Relaxed crystal structures

RbPdTe (P4/nmm), relaxed in r2SCAN+rVV10:
{"group": "P4/nmm", "origin": 2, "cell": {"a": 4.777, "c": 7.774}, "sites": [["Pd", "2a", 0.75, 0.25, 0], ["Rb", "2c", 0.25, 0.25, 0.3371], ["Te", "2c", 0.25, 0.25, 0.8288]]}

KPtTe (Pmma), relaxed in r2SCAN+rVV10:
{"group": "Pmma", "cell": {"a": 5.465, "b": 4.886, "c": 6.935}, "sites": [["Pt", "2a", 0, 0, 0], ["Te", "2e", 0.25, 0, 0.3113], ["K", "2f", 0.25, 0.5, 0.7419]]}

ZrVTe (P4/nmm), relaxed in r2SCAN+rVV10:
{"group": "P4/nmm", "origin": 2, "cell": {"a": 3.644, "c": 10.262}, "sites": [["V", "2c", 0.25, 0.25, 0.0611], ["Zr", "2c", 0.25, 0.25, 0.7827], ["Te", "2c", 0.25, 0.25, 0.3503]]}

ZrNbTe (P4/nmm), relaxed in r2SCAN+rVV10:
{"group": "P4/nmm", "origin": 2, "cell": {"a": 3.638, "c": 10.592}, "sites": [["Nb", "2c", 0.25, 0.25, 0.0676], ["Zr", "2c", 0.25, 0.25, 0.7719], ["Te", "2c", 0.25, 0.25, 0.3566]]}

HgMoTe (P63/mmc), no spin, relaxed in r2SCAN+rVV10:
{"group": "P6_3/mmc", "cell": {"a": 11.012, "c": 4.563}, "sites": [["Mo", "6h", 0.0801, 0.1602, 0.25], ["Te", "6h", 0.8302, 0.6604, 0.25], ["Hg", "6h", 0.439, 0.878, 0.25]]}

TlMoTe (P63/mmc), relaxed in r2SCAN+rVV10:
{"group": "P6_3/mmc", "cell": {"a": 11.047, "c": 4.558}, "sites": [["Mo", "6h", 0.0797, 0.1594, 0.25], ["Te", "6h", 0.8282, 0.6564, 0.25], ["Tl", "6h", 0.4371, 0.8742, 0.25]]}

HgMoTe (P63/mmc), relaxed in r2SCAN+rVV10:
{"group": "P6_3/mmc", "cell": {"a": 11.012, "c": 4.563}, "sites": [["Hg", "6h", 0.439, 0.878, 0.25], ["Mo", "6h", 0.0801, 0.1602, 0.25], ["Te", "6h", 0.8302, 0.6604, 0.25]]}

HgMoTe (Fmmm), relaxed in r2SCAN+rVV10:
{"group": "Fmmm", "cell": {"a": 17.405, "b": 23.261, "c": 4.566}, "sites": [["Te", "8h", 0, 0.1087, 0], ["Te", "16o", 0.1606, 0.1812, 0.5], ["Mo", "8h", 0, 0.184, 0.5], ["Mo", "16o", 0.0754, 0.2169, 0], ["Hg", "16o", 0.1924, 0.0653, 0], ["Hg", "8g", 0.0899, 0, 0.5]]}

KPdTe (Pmma), relaxed in r2SCAN+rVV10:
{"group": "Pmma", "cell": {"a": 5.502, "b": 4.709, "c": 7.085}, "sites": [["Pd", "2a", 0, 0, 0], ["Te", "2e", 0.25, 0, 0.3047], ["K", "2f", 0.25, 0.5, 0.7253]]}
